Relaxed structures from a DFT study of these cases:
- an N dangling bond (backed by three Ga) with S in place of the N near the interface of Al2O3 on Al0.25Ga0.75N(0001)
- an N dangling bond (backed by three Ga) near the interface of Al2O3 on Al0.25Ga0.75N(0001)

They can include metastable forms and reference structures, such as a clean host or a free molecule. Learned potentials proposed many of the starting structures, and made any amorphous part.

A periodic cell (Al71Ga56H3N74O79S), relaxed in HSE06:
284
Lattice="11.4785 0 0 -0.4415 11.47 0 -0.3357 -0.4538 23.5157" pbc="T T T"
N 3.537 0.865 0.018
N 5.559 3.184 0.056
N 2.549 4.027 0.127
N 10.928 4.843 0.127
N 7.829 5.501 0.082
N 0.817 10.04 0.072
N 8.67 2.409 0.163
N 4.709 6.301 0.211
N 6.906 8.589 0.19
N 6.542 0.155 0.326
N 1.737 7.065 0.288
N 10.029 7.858 0.333
N 3.945 9.324 0.257
N 9.083 10.9 0.335
Al 5.197 1.453 0.733
Ga 2.305 2.204 0.727
Ga 7.316 3.731 0.696
Ga 10.373 3.096 0.76
Ga 4.327 4.486 0.778
Ga 1.215 5.249 0.813
Ga 9.547 6.031 0.818
Ga 6.527 6.769 0.788
Ga 2.569 10.616 0.763
Ga 10.929 11.217 0.815
Al 8.277 0.718 0.891
Al 3.482 7.574 0.853
Ga 0.357 8.319 0.86
Ga 8.639 9.085 0.906
Al 5.658 9.833 0.866
N 5.17 1.393 2.68
N 2.159 2.17 2.692
N 10.5 2.978 2.699
N 7.387 3.73 2.698
N 4.31 4.495 2.738
N 6.513 6.801 2.745
N 3.39 7.56 2.741
N 2.546 10.667 2.725
N 10.941 11.358 2.746
N 8.236 0.683 2.769
N 1.231 5.3 2.766
N 9.6 6.018 2.773
N 0.386 8.3 2.802
N 8.714 9.088 2.824
N 5.653 9.89 2.753
Al 6.497 0.181 3.345
Al 3.443 0.926 3.34
Ga 0.359 1.697 3.32
Ga 5.63 3.195 3.327
Ga 8.72 2.477 3.36
Ga 2.544 3.98 3.35
Ga 10.941 4.753 3.386
Ga 7.821 5.506 3.365
Ga 4.746 6.286 3.361
Al 1.676 7.042 3.382
Ga 10.06 7.808 3.391
Ga 6.943 8.578 3.414
Ga 3.862 9.365 3.352
Ga 0.808 10.109 3.401
Ga 9.152 10.887 3.399
N 6.517 0.178 5.245
N 3.401 0.896 5.255
N 0.308 1.722 5.29
N 8.778 2.476 5.316
N 5.64 3.213 5.285
N 2.539 3.975 5.3
N 10.922 4.706 5.343
N 7.806 5.544 5.319
N 4.79 6.315 5.318
N 1.661 7.034 5.28
N 10.031 7.838 5.341
N 3.835 9.386 5.303
N 0.822 10.126 5.345
N 9.169 10.839 5.348
N 6.984 8.562 5.363
Ga 8.282 0.68 5.927
Ga 5.172 1.429 5.903
Ga 2.089 2.19 5.939
Al 10.502 2.955 5.941
Ga 7.41 3.734 5.921
Ga 4.315 4.506 5.894
Ga 9.599 6.026 5.925
Al 6.526 6.806 5.915
Ga 3.425 7.582 5.92
Ga 0.344 8.326 5.94
Al 8.731 9.085 5.935
Ga 5.628 9.868 5.917
Al 2.548 10.631 5.926
Ga 11.387 -0.078 5.957
Ga 1.218 5.252 5.953
N 4.268 4.496 7.834
N 6.532 6.807 7.802
N 8.752 9.1 7.83
N 2.565 10.608 7.825
N -0.058 -0.049 7.915
N 8.283 0.706 7.885
N 5.158 1.445 7.853
N 2.055 2.227 7.918
N 10.499 2.903 7.854
N 7.437 3.7 7.872
N 1.25 5.226 7.927
N 9.617 6.011 7.866
N 3.431 7.623 7.871
N 0.347 8.316 7.887
N 5.584 9.877 7.864
Ga 5.626 3.235 8.44
Ga 4.757 6.299 8.416
Ga 6.96 8.619 8.44
Ga 6.5 0.193 8.502
Ga 3.393 0.922 8.508
Al 0.33 1.69 8.542
Al 8.749 2.449 8.458
Al 2.571 3.969 8.478
Ga 10.906 4.717 8.504
Ga 7.84 5.523 8.469
Ga 1.678 7.053 8.508
Ga 10.057 7.793 8.506
Al 3.856 9.379 8.469
Ga 0.808 10.096 8.535
Ga 9.195 10.887 8.499
N 8.778 2.472 10.341
N 4.769 6.279 10.335
N 5.604 3.271 10.375
N 2.652 3.98 10.389
N 7.811 5.537 10.417
N 6.939 8.7 10.373
N 3.854 9.415 10.365
N 9.217 10.885 10.446
N 6.462 0.208 10.463
N 3.367 0.893 10.478
N 0.304 1.682 10.493
N 10.876 4.699 10.474
N 1.694 7.029 10.48
N 10.062 7.76 10.452
N 0.851 10.044 10.499
Ga 7.405 3.716 10.916
Ga 1.235 5.2 10.889
Ga 5.123 1.514 11.025
Al 10.459 2.933 11.042
Al 4.384 4.561 10.985
Ga 6.504 6.867 10.959
Ga 3.496 7.599 10.97
Ga 8.749 9.108 11
Al 5.594 9.909 10.987
Ga 8.283 0.69 11.055
Ga 2.085 2.231 11.066
Ga 0.341 8.255 11.144
Al 2.554 10.601 11.108
Ga -0.058 -0.184 11.183
Ga 9.539 6.011 11.171
H 8.322 0.717 12.595
O 7.337 3.364 12.747
O 4.741 4.76 12.75
O 1.158 4.99 12.718
O 6.608 7.351 12.722
O 5.333 9.911 12.726
O 4.74 2.02 12.843
O 3.885 7.482 12.77
O 9.077 8.959 12.82
O 10.407 2.977 12.867
O 2.592 10.784 12.903
O 1.879 2.429 12.989
O 9.008 6.113 13.005
O 0.24 7.871 13.045
O -0.237 10.727 12.988
Al 5.694 3.38 13.626
Al 8.166 7.648 13.556
Al 8.758 2.849 13.749
Al 0.512 3.564 13.668
Al 5.33 8.298 13.692
Al 4.002 6.042 13.793
Al 0.84 6.37 13.785
Al 4.165 10.739 13.834
Al 10.583 9.192 13.946
Al 3.329 2.157 13.981
Al 1.145 11.148 14.187
O 8.703 1.279 14.622
O -0.362 5.35 14.592
O 2.418 6.167 14.642
O 6.976 8.564 14.749
O 5.557 0.4 14.813
O 4.158 3.522 14.842
Al 9.336 5.706 14.795
O 5.113 6.782 14.909
O 4.252 9.308 14.864
O 3.116 0.676 14.984
O 9.028 3.956 15.048
O 9.601 7.602 14.985
O 0.455 0.795 15.07
O 6.702 2.908 15.079
O 0.751 9.64 15.117
O 9.488 10.196 15.113
Al 10.18 0.448 15.262
Al 7.057 1.082 15.433
O 0.847 3.35 15.401
O 7.527 5.852 15.53
Al 8.019 9.541 15.834
Al 6.519 7.241 16.003
Al 7.506 4.138 16.178
Al -0.114 4.742 16.328
Al 4.529 0.748 16.352
Al 2.365 6.346 16.413
O 7.283 11.008 16.401
Al 0.561 1.93 16.561
Al 4.356 3.854 16.584
Al 4.036 9.028 16.553
O 2.523 8.097 16.722
O 10.324 1.292 16.778
O 9.752 5.693 16.813
Al 0.993 9.098 16.766
O 0.746 6.149 16.852
Al 9.649 7.473 16.909
O 6.163 1.33 17.033
O 7.99 8.172 16.973
O 3.824 2.258 17.126
O 5.934 4.411 17.226
O 5.315 7.945 17.218
O 3.27 5.106 17.282
O 10.808 8.78 17.299
O 3.96 10.657 17.297
O -0.196 3.417 17.557
O 8.496 3.707 17.664
Al 7.176 0.28 17.925
O 1.526 1.32 18
Al 9.62 2.391 17.951
O 1.562 9.796 18.353
O 8.498 1.108 18.633
Al 9.073 5.25 18.554
Al 3.246 2.226 18.796
O 9.721 7.119 18.855
Al 5.064 7.584 18.939
Al 5.881 4.547 19.045
Al 10.283 9.222 18.971
Al 1.527 -0.098 19.103
O 5.91 10.703 19.085
O 2.099 3.589 19.21
Al 2.924 5.215 19.243
O 8.684 10.016 19.212
Al 4.091 10.567 19.213
O -0.635 10.935 19.193
Al 0.268 3.384 19.347
O 4.644 5.921 19.294
O 3.738 8.73 19.256
O 1.675 6.559 19.351
O 3.412 0.527 19.471
O 10.553 2.075 19.49
O 4.768 3.204 19.527
O 10.623 4.853 19.493
Al 1.942 8.362 19.525
Al 9.84 0.403 19.573
O 7.519 5.117 19.575
Al -0.195 6.578 19.693
Al 7.111 9.6 19.727
O 6.487 8.012 19.808
O 0.113 8.432 19.958
O 1.625 -0.401 20.995
O 6.685 2.016 21.222
O 0.548 3.605 21.21
O 3.046 5.038 21.172
O 3.991 10.517 21.188
O 9.2 0.517 21.266
O 2.049 8.554 21.348
O 3.389 2.2 21.439
Al 5.197 2.865 21.406
O 5.779 4.682 21.43
Al 3.191 0.365 21.539
O 8.918 3.769 21.492
Al 7.574 5.044 21.514
O 10.795 6.302 21.457
O 7.23 9.659 21.499
O 8.005 6.839 21.613
O 4.816 7.554 21.599
O 10.018 9.205 21.635
Al 0.478 9.5 21.627
Al 10.573 4.483 21.72
Al 8.3 2.039 21.774
Al 2.23 3.562 21.753
Al 6.612 7.986 21.755
Al 4.459 5.814 21.858
Al 3.664 8.914 21.902
Al 9.612 7.47 22.02
Al 8.733 10.398 22.026
H 6.231 -0.32 22.817
H 1.371 6.641 22.785
S 0.011 1.224 23.228
